Relaxed surfaces of NaGaO2 (Pnma)

Miller indices refer to the conventional cell with roughly a = 5.2 Å, b = 3.1 Å, c = 12.2 Å. A slab's termination, or an adsorbate's site, needn't be the most stable one. Unless it was free, the lattice is the bulk crystal's, which may come from another functional.

A (001) slab (4 Ga, 4 Na and 8 O atoms), relaxed in r2SCAN+rVV10:
16
Lattice="3.0539 0 0 0 5.2465 0 0 0 25.3421" pbc="T T F"
Na 0.763 1.073 7.551
O 0.763 4.08 7.712
Ga 2.29 3.675 8.684
O 2.29 1.836 8.917
O 2.29 4.46 10.338
Ga 2.29 1.032 10.558
O 0.763 1.442 11.582
Na 0.763 3.791 11.843
Na 2.29 1.455 13.499
O 2.29 3.805 13.76
Ga 0.763 4.214 14.784
O 0.763 0.787 15.004
O 0.763 3.41 16.425
Ga 0.763 1.572 16.658
O 2.29 1.167 17.63
Na 2.29 4.173 17.791

A (015) slab (24 Ga, 24 Na and 48 O atoms), relaxed in r2SCAN+rVV10:
96
Lattice="5.2465 0 0 0 19.5258 0 0 0 25.9034" pbc="T T F"
Na 1.054 3.503 7.351
Na 1.57 13.266 7.351
O 1.868 5.563 7.533
O 0.755 15.326 7.533
O 4.053 3.458 7.66
O 3.816 13.221 7.66
Ga 3.561 5.168 7.909
Ga 4.309 14.931 7.909
O 4.511 6.496 8.571
O 3.359 16.259 8.571
Ga 1.109 6.656 8.837
Na 3.815 8.616 8.766
Ga 1.514 16.419 8.837
Na 4.054 18.379 8.766
O 1.522 8.378 8.938
O 1.102 18.141 8.938
Na 1.14 0.775 9.335
Na 1.483 10.538 9.335
Ga 3.625 2.756 9.377
O 1.785 2.992 9.425
Ga 4.245 12.519 9.377
O 0.838 12.755 9.425
O 4.043 0.991 9.576
O 3.827 10.754 9.576
O 4.401 3.982 10.506
O 3.468 13.745 10.506
O 1.454 5.857 10.558
O 1.17 15.62 10.558
Ga 1.003 4.059 10.709
Ga 1.62 13.822 10.709
Na 3.844 6.17 10.83
Na 4.026 15.933 10.83
Na 1.512 8.259 11.237
Na 1.111 18.022 11.237
Ga 3.62 0.451 11.327
Ga 4.25 10.214 11.327
O 1.802 0.641 11.462
O 3.864 8.396 11.48
O 0.822 10.404 11.462
O 4.006 18.159 11.48
O 4.406 1.58 12.519
O 1.382 3.532 12.484
O 3.463 11.343 12.519
O 1.241 13.295 12.484
Ga 0.986 1.701 12.675
Na 3.773 3.725 12.731
Ga 1.637 11.464 12.675
Na 4.096 13.487 12.731
Na 1.473 5.828 13.172
Ga 4.261 7.851 13.228
Na 1.15 15.591 13.172
Ga 3.609 17.614 13.228
O 3.864 6.02 13.419
O 0.84 7.973 13.385
O 4.005 15.783 13.419
O 1.783 17.736 13.385
O 1.382 1.156 14.423
O 3.445 8.911 14.442
O 1.241 10.919 14.423
O 4.425 18.674 14.442
Ga 1.627 9.101 14.577
Ga 0.997 18.864 14.577
Na 3.735 1.293 14.666
Na 4.135 11.056 14.666
Na 1.403 3.382 15.073
Na 1.22 13.145 15.073
Ga 4.243 5.493 15.195
Ga 3.626 15.256 15.195
O 3.793 3.696 15.345
O 4.077 13.459 15.345
O 0.845 5.57 15.397
O 1.778 15.333 15.397
O 1.203 8.561 16.327
O 1.42 18.324 16.327
O 3.462 6.561 16.479
Ga 1.622 6.796 16.526
O 4.408 16.324 16.479
Ga 1.001 16.559 16.526
Na 4.106 8.778 16.568
Na 3.764 18.541 16.568
O 3.725 1.175 16.966
O 4.145 10.938 16.966
Na 1.431 0.937 17.137
Ga 4.137 2.896 17.066
Na 1.192 10.7 17.137
Ga 3.733 12.659 17.066
O 0.735 3.056 17.332
O 1.888 12.819 17.332
Ga 1.686 4.385 17.994
Ga 0.938 14.148 17.994
O 1.193 6.095 18.243
O 1.43 15.858 18.243
O 3.378 3.99 18.37
O 4.491 13.753 18.37
Na 4.193 6.05 18.552
Na 3.677 15.813 18.552

A (013) slab (20 Ga, 20 Na and 40 O atoms), relaxed in r2SCAN+rVV10:
80
Lattice="5.2465 0 0 0 15.2329 0 0 0 25.6915" pbc="T T F"
O 1.856 1.161 7.461
O 0.767 8.777 7.461
Na 3.804 4.484 7.771
Na 1.458 6.55 7.797
Na 4.065 12.1 7.771
Na 1.165 14.166 7.797
Ga 3.568 0.902 7.868
Ga 4.302 8.518 7.868
O 1.505 4.306 8.02
O 1.119 11.922 8.02
O 3.808 6.802 8.109
O 4.062 14.418 8.109
O 4.503 2.373 8.159
O 3.367 9.989 8.159
Ga 1.106 2.603 8.367
Ga 1.517 10.219 8.367
Ga 4.238 6.639 9.966
O 0.805 6.909 9.97
Ga 3.632 14.255 9.966
O 1.818 14.526 9.97
O 1.433 2.344 10.262
Na 1.5 4.767 10.279
O 1.19 9.96 10.262
Na 1.124 12.384 10.279
Na 3.836 2.658 10.429
Na 4.034 10.274 10.429
O 3.841 4.947 10.55
O 4.029 12.564 10.55
O 4.416 0.49 10.72
O 3.454 8.106 10.72
Ga 1.011 0.648 10.871
Ga 1.612 8.265 10.871
Ga 4.266 4.863 12.379
O 0.848 5.041 12.448
Ga 3.604 12.479 12.379
O 1.775 12.658 12.448
O 1.383 0.539 12.726
O 1.241 8.155 12.726
Na 1.48 2.913 12.774
Na 1.143 10.529 12.774
Na 3.767 0.761 12.918
Na 4.103 8.377 12.918
O 3.864 3.135 12.965
O 4.006 10.751 12.965
O 3.472 6.249 13.243
O 4.398 13.865 13.243
Ga 1.643 6.427 13.312
Ga 0.981 14.043 13.312
Ga 4.235 3.025 14.821
Ga 3.634 10.642 14.821
O 0.831 3.184 14.971
O 1.793 10.8 14.971
O 1.218 6.342 15.141
O 1.405 13.959 15.141
Na 1.411 1.016 15.263
Na 1.213 8.632 15.263
O 3.813 1.329 15.429
Na 4.123 6.523 15.413
O 4.057 8.946 15.429
Na 3.747 14.139 15.413
O 3.428 4.381 15.722
Ga 1.615 4.651 15.726
O 4.441 11.997 15.722
Ga 1.009 12.267 15.726
Ga 4.14 1.071 17.324
Ga 3.73 8.687 17.324
O 0.744 1.301 17.532
O 1.879 8.917 17.532
O 1.185 4.488 17.582
O 1.439 12.105 17.582
O 4.128 6.984 17.671
O 3.742 14.601 17.671
Ga 1.679 2.772 17.823
Ga 0.944 10.388 17.823
Na 4.081 4.74 17.895
Na 1.181 6.806 17.92
Na 3.789 12.356 17.895
Na 1.442 14.422 17.92
O 3.39 2.513 18.231
O 4.479 10.129 18.231
